Relaxed structures: AuGeP

In AuGeP, every Au atom was replaced by Li or Ag. Each began in the structure of AuGeP, and the atoms and the lattice relaxed within its symmetry.

AuGeP (R3m), relaxed in PBEsol (Quantum ESPRESSO):
{"group": "R3m", "cell": {"a": 3.563, "c": 17.475}, "sites": [["Au", "3a", 0, 0, 0.0001], ["Ge", "3a", 0, 0, 0.862], ["P", "3a", 0, 0, 0.1326]]}

AuGeP (R3m), relaxed in BEEF-vdW (VASP):
{"group": "R3m", "cell": {"a": 3.653, "c": 17.776}, "sites": [["Au", "3a", 0, 0, 0.0001], ["Ge", "3a", 0, 0, 0.8613], ["P", "3a", 0, 0, 0.1333]]}

AuGeP (R3m), relaxed in B1WC (VASP):
{"group": "R3m", "cell": {"a": 3.549, "c": 17.451}, "sites": [["Au", "3a", 0, 0, 0], ["Ge", "3a", 0, 0, 0.8618], ["P", "3a", 0, 0, 0.1329]]}

AuGeP (R3m), relaxed in HSE06 (VASP):
{"group": "R3m", "cell": {"a": 3.605, "c": 17.526}, "sites": [["Au", "3a", 0, 0, 0], ["Ge", "3a", 0, 0, 0.1387], ["P", "3a", 0, 0, 0.8666]]}

LiGeP (R3m), unstable to distortion according to a learned potential, relaxed in PBEsol (Quantum ESPRESSO):
{"group": "R3m", "cell": {"a": 3.597, "c": 18.277}, "sites": [["Ge", "3a", 0, 0, 0.8611], ["Li", "3a", 0, 0, 0.0013], ["P", "3a", 0, 0, 0.1323]]}

LiGeP (R3m), unstable to distortion according to a learned potential, relaxed in BEEF-vdW (VASP):
{"group": "R3m", "cell": {"a": 3.669, "c": 18.255}, "sites": [["Ge", "3a", 0, 0, 0.8611], ["Li", "3a", 0, 0, 0.0016], ["P", "3a", 0, 0, 0.1319]]}

LiGeP (R3m), unstable to distortion according to a learned potential, relaxed in B1WC (VASP):
{"group": "R3m", "cell": {"a": 3.581, "c": 18.25}, "sites": [["Ge", "3a", 0, 0, 0.1391], ["Li", "3a", 0, 0, 0.9988], ["P", "3a", 0, 0, 0.8674]]}

LiGeP (R3m), unstable to distortion according to a learned potential, relaxed in HSE06 (VASP):
{"group": "R3m", "cell": {"a": 3.62, "c": 18.237}, "sites": [["Ge", "3a", 0, 0, 0.8606], ["Li", "3a", 0, 0, 0.0014], ["P", "3a", 0, 0, 0.1327]]}

AgGeP (R3m), relaxed in BEEF-vdW (VASP):
{"group": "R3m", "cell": {"a": 3.634, "c": 18.337}, "sites": [["Ag", "3a", 0, 0, 0.0002], ["Ge", "3a", 0, 0, 0.1388], ["P", "3a", 0, 0, 0.8663]]}

AgGeP (R3m), relaxed in B1WC (VASP):
{"group": "R3m", "cell": {"a": 3.537, "c": 17.889}, "sites": [["Ag", "3a", 0, 0, 0.0002], ["Ge", "3a", 0, 0, 0.1382], ["P", "3a", 0, 0, 0.8668]]}

AgGeP (R3m), held on the lattice of AuGeP, relaxed in r2SCAN (VASP):
{"group": "R3m", "cell": {"a": 3.596, "c": 17.488}, "sites": [["Ag", "3a", 0, 0, 0.9997], ["Ge", "3a", 0, 0, 0.8611], ["P", "3a", 0, 0, 0.1339]]}

AgGeP (R3m), held on the lattice of AuGeP, relaxed in PBEsol (Quantum ESPRESSO):
{"group": "R3m", "cell": {"a": 3.563, "c": 17.476}, "sites": [["Ag", "3a", 0, 0, 0.9999], ["Ge", "3a", 0, 0, 0.8617], ["P", "3a", 0, 0, 0.1332]]}

AgGeP (R3m), held on the lattice of AuGeP, relaxed in BEEF-vdW (VASP):
{"group": "R3m", "cell": {"a": 3.653, "c": 17.776}, "sites": [["Ag", "3a", 0, 0, 0.0002], ["Ge", "3a", 0, 0, 0.1392], ["P", "3a", 0, 0, 0.866]]}

AgGeP (R3m), held on the lattice of AuGeP, relaxed in B1WC (VASP):
{"group": "R3m", "cell": {"a": 3.549, "c": 17.452}, "sites": [["Ag", "3a", 0, 0, 0.9998], ["Ge", "3a", 0, 0, 0.8614], ["P", "3a", 0, 0, 0.1335]]}

AgGeP (R3m), held on the lattice of AuGeP, relaxed in HSE06 (VASP):
{"group": "R3m", "cell": {"a": 3.605, "c": 17.526}, "sites": [["Ag", "3a", 0, 0, 0.0002], ["Ge", "3a", 0, 0, 0.1392], ["P", "3a", 0, 0, 0.8659]]}
